Relaxed structures from a DFT study of these cases:
- bulk wurtzite AlN; stress-free
- bulk fluorite-type CoSi2; stress-free
- a shorted capacitor of wurtzite AlN (0001) between Si-ended CoSi2(111) electrodes; 8 cation planes thick, fluorite-type CoSi2 strained to fit the film, abrupt single-domain model

They can include metastable forms, forms that only their symmetry keeps from distorting, and reference structures, such as a clean host or a free molecule. Many lattices were held, and may come from another functional. Learned potentials proposed many of the starting structures, and made any amorphous part.

A periodic stack of film and electrode (32 Al, 9 Co, 32 N and 18 Si atoms), relaxed in r2SCAN+rVV10 with its third lattice vector free:
91
Lattice="6.2013 0 0 -3.1007 5.3705 0 1.813 0.8779 30.3144" pbc="T T T"
Al -1.524 2.732 0.014
N 1.535 2.664 1.854
N 4.63 2.687 1.896
N -0.007 5.376 1.865
N 3.076 5.372 1.87
Al 1.539 0.888 2.468
Al 4.63 0.9 2.481
Al -0.007 3.578 2.455
Al 3.073 3.573 2.466
N 1.535 0.886 4.361
N 4.636 0.89 4.368
N -0.011 3.576 4.355
N 3.081 3.576 4.359
Al 1.534 2.678 4.957
Al 4.637 2.684 4.952
Al -0.015 5.363 4.958
Al 3.085 5.364 4.96
N 1.537 2.676 6.849
N 4.638 2.679 6.847
N -0.014 5.362 6.85
N 3.088 5.362 6.851
Al 1.538 0.886 7.445
Al 4.638 0.887 7.442
Al -0.012 3.571 7.444
Al 3.088 3.572 7.443
N 1.538 0.886 9.338
N 4.637 0.886 9.335
N -0.012 3.571 9.336
N 3.087 3.572 9.335
Al 1.539 2.676 9.932
Al 4.638 2.676 9.927
Al -0.013 5.36 9.933
Al 3.087 5.363 9.932
N 1.54 2.677 11.825
N 4.637 2.677 11.815
N -0.016 5.358 11.825
N 3.085 5.365 11.824
Al 1.536 0.886 12.419
Al 4.632 0.891 12.415
Al -0.015 3.565 12.415
Al 3.093 3.574 12.415
N 1.534 0.888 14.314
N 4.62 0.896 14.304
N -0.016 3.555 14.306
N 3.099 3.583 14.305
Al 1.553 2.69 14.893
Al 4.633 2.678 14.929
Al -0.016 5.342 14.89
Al 3.065 5.374 14.894
N 1.594 2.694 16.777
N -0.035 5.309 16.773
N 3.042 5.412 16.778
N 4.631 2.679 16.851
Al 1.535 0.891 17.275
Al 4.559 0.856 17.473
Al 0.046 3.527 17.456
Al 3.092 3.662 17.479
Si 4.62 2.678 19.624
Si 1.488 4.447 19.604
Si 1.518 0.873 19.689
Co 3.552 4.408 20.242
Co 3.645 0.899 20.268
Co 0.447 2.681 20.295
Si 5.678 0.851 21.225
Si 2.525 2.647 21.216
Si -0.555 4.488 21.17
Si 3.573 0.894 22.641
Si 0.446 2.655 22.645
Si 3.56 4.434 22.596
Co -0.576 4.465 23.43
Co 5.659 0.834 23.542
Co 2.541 2.686 23.545
Si 1.519 0.929 24.433
Si 4.621 2.602 24.416
Si 1.492 4.45 24.413
Si 5.564 4.45 25.588
Si 2.529 2.788 25.932
Si 2.53 6.103 25.936
Co 4.763 2.705 26.746
Co 1.658 0.819 26.757
Co 1.028 4.435 26.977
Si 3.439 1.45 27.891
Si 6.543 2.076 27.905
Si 4.909 4.446 28.006
N 3.347 1.711 29.679
N 6.447 1.827 29.696
N 1.798 4.454 29.72
N 4.883 4.451 29.771
Al 7.976 0.886 30.304
Al 3.295 3.539 30.257
Al 1.822 6.203 30.277
